Relaxed structures: Pb(111) on Al2O3(100) (β-gallia structure)

The metal film is strained to fit the substrate, and the learned potential PET-MAD placed it. DFT then relaxed the substrate's upper half and the film's two nearest planes, with the rest of the film rigid.

The strained film alone (40 Pb atoms), relaxed in r2SCAN+rVV10:
40
Lattice="5.8096 0 0 0 16.8341 0 0 0 33.023" pbc="T T F"
Pb 4.931 1.364 18.516
Pb 2.026 3.045 18.483
Pb 4.928 4.715 18.518
Pb 2.02 6.42 18.529
Pb 4.928 8.09 18.486
Pb 2.024 9.774 18.509
Pb 4.928 11.461 18.539
Pb 2.028 13.145 18.488
Pb 4.937 14.825 18.476
Pb 2.026 16.505 18.536
Pb 0.972 1.365 21.266
Pb 3.872 3.045 21.295
Pb 0.974 4.727 21.267
Pb 3.88 6.415 21.276
Pb 0.966 8.097 21.289
Pb 3.874 9.778 21.268
Pb 0.974 11.465 21.289
Pb 3.871 13.149 21.267
Pb 0.965 14.828 21.273
Pb 3.88 16.511 21.285
Pb 2.826 1.361 24.412
Pb 5.731 3.044 24.412
Pb 2.826 4.728 24.412
Pb 5.731 6.411 24.412
Pb 2.826 8.095 24.412
Pb 5.731 9.778 24.412
Pb 2.826 11.461 24.412
Pb 5.731 13.145 24.412
Pb 2.826 14.828 24.412
Pb 5.731 16.512 24.412
Pb 4.762 1.361 27.272
Pb 1.857 3.044 27.272
Pb 4.762 4.728 27.272
Pb 1.857 6.411 27.272
Pb 4.762 8.095 27.272
Pb 1.857 9.778 27.272
Pb 4.762 11.461 27.272
Pb 1.857 13.145 27.272
Pb 4.762 14.828 27.272
Pb 1.857 16.512 27.272

The substrate's slab alone (48 Al and 72 O atoms), relaxed in r2SCAN+rVV10:
120
Lattice="5.8096 0 0 0 16.8341 0 0 0 33.023" pbc="T T F"
O 0 0.238 5.529
O 2.905 0.238 5.529
O 0 2.686 5.5
O 2.905 2.686 5.5
O 0 5.85 5.529
O 2.905 5.85 5.529
O 0 8.297 5.5
O 2.905 8.297 5.5
O 0 11.461 5.529
O 2.905 11.461 5.529
O 0 13.909 5.5
O 2.905 13.909 5.5
Al 1.452 1.467 5.748
Al 4.357 1.467 5.748
Al 1.452 7.078 5.748
Al 4.357 7.078 5.748
Al 1.452 12.69 5.748
Al 4.357 12.69 5.748
Al 0 4.261 6.349
Al 2.905 4.261 6.349
Al 0 9.873 6.349
Al 2.905 9.873 6.349
Al 0 15.484 6.349
Al 2.905 15.484 6.349
O 1.452 4.24 7.364
O 4.357 4.24 7.364
O 1.452 9.852 7.364
O 4.357 9.852 7.364
O 1.452 15.463 7.364
O 4.357 15.463 7.364
O 1.452 1.496 7.562
O 4.357 1.496 7.562
O 1.452 7.108 7.562
O 4.357 7.108 7.562
O 1.452 12.719 7.562
O 4.357 12.719 7.562
Al 0 1.459 8.522
Al 2.905 1.459 8.522
Al 0 7.07 8.522
Al 2.905 7.07 8.522
Al 0 12.681 8.522
Al 2.905 12.681 8.522
Al 1.452 4.338 9.262
Al 4.357 4.338 9.262
O 0 5.516 9.298
O 2.905 5.516 9.298
Al 1.452 9.95 9.262
Al 4.357 9.95 9.262
O 0 11.127 9.298
O 2.905 11.127 9.298
Al 1.452 15.561 9.262
Al 4.357 15.561 9.262
O 0 16.738 9.298
O 2.905 16.738 9.298
O 0 2.982 9.437
O 2.905 2.982 9.437
O 0 8.594 9.437
O 2.905 8.594 9.437
O 0 14.205 9.437
O 2.905 14.205 9.437
O 1.452 4.164 11.191
O 4.357 4.164 11.191
O 1.452 9.776 11.191
O 4.357 9.776 11.191
O 1.452 15.387 11.191
O 4.357 15.387 11.191
O 1.452 1.654 11.304
O 4.357 1.654 11.304
O 1.452 7.266 11.304
O 4.357 7.266 11.304
O 1.452 12.877 11.304
O 4.357 12.877 11.304
Al 2.904 2.824 11.384
Al 5.809 2.824 11.384
Al 2.904 8.435 11.384
Al 5.809 8.435 11.384
Al 2.904 14.047 11.384
Al 5.809 14.047 11.384
Al 1.453 0.095 12.082
Al 4.358 0.095 12.082
Al 1.453 5.706 12.082
Al 4.358 5.706 12.082
Al 1.453 11.318 12.082
Al 4.358 11.318 12.082
O 0 0.058 13.048
O 2.905 0.058 13.048
O 0 5.669 13.048
O 2.905 5.669 13.048
O 0 11.28 13.048
O 2.905 11.28 13.048
O -0.001 2.916 13.268
O 2.904 2.916 13.268
O -0.001 8.527 13.268
O 2.904 8.527 13.268
O -0.001 14.138 13.268
O 2.904 14.138 13.268
Al 1.452 2.897 14.28
Al 4.357 2.897 14.28
Al 1.452 8.509 14.28
Al 4.357 8.509 14.28
Al 1.452 14.12 14.28
Al 4.357 14.12 14.28
Al 0 0.081 14.864
Al 2.905 0.081 14.864
Al 0 5.693 14.864
Al 2.905 5.693 14.864
Al 0 11.304 14.864
Al 2.905 11.304 14.864
O 1.452 1.308 15.093
O 4.357 1.308 15.093
O 1.452 4.475 15.118
O 4.357 4.475 15.118
O 1.452 6.919 15.093
O 4.357 6.919 15.093
O 1.452 10.086 15.118
O 4.357 10.086 15.118
O 1.452 12.531 15.093
O 4.357 12.531 15.093
O 1.452 15.697 15.118
O 4.357 15.697 15.118

The strained film alone (40 Pb atoms), relaxed in r2SCAN+rVV10:
40
Lattice="5.8096 0 0 0 16.8341 0 0 0 33.023" pbc="T T F"
Pb 4.922 1.36 17.184
Pb 2.017 3.043 17.184
Pb 4.922 4.726 17.184
Pb 2.017 6.41 17.184
Pb 4.922 8.093 17.184
Pb 2.017 9.777 17.184
Pb 4.922 11.46 17.184
Pb 2.017 13.143 17.184
Pb 4.922 14.827 17.184
Pb 2.017 16.51 17.184
Pb 0.96 1.362 19.953
Pb 3.865 3.046 19.953
Pb 0.96 4.729 19.953
Pb 3.865 6.412 19.953
Pb 0.96 8.096 19.953
Pb 3.865 9.779 19.953
Pb 0.96 11.463 19.953
Pb 3.865 13.146 19.953
Pb 0.96 14.83 19.953
Pb 3.865 16.513 19.953
Pb 2.889 1.361 23.079
Pb 5.793 3.044 23.079
Pb 2.889 4.728 23.079
Pb 5.793 6.411 23.079
Pb 2.889 8.094 23.079
Pb 5.793 9.778 23.079
Pb 2.889 11.461 23.079
Pb 5.793 13.145 23.079
Pb 2.889 14.828 23.079
Pb 5.793 16.512 23.079
Pb 4.825 1.361 25.94
Pb 1.92 3.044 25.94
Pb 4.825 4.728 25.94
Pb 1.92 6.411 25.94
Pb 4.825 8.094 25.94
Pb 1.92 9.778 25.94
Pb 4.825 11.461 25.94
Pb 1.92 13.145 25.94
Pb 4.825 14.828 25.94
Pb 1.92 16.512 25.94
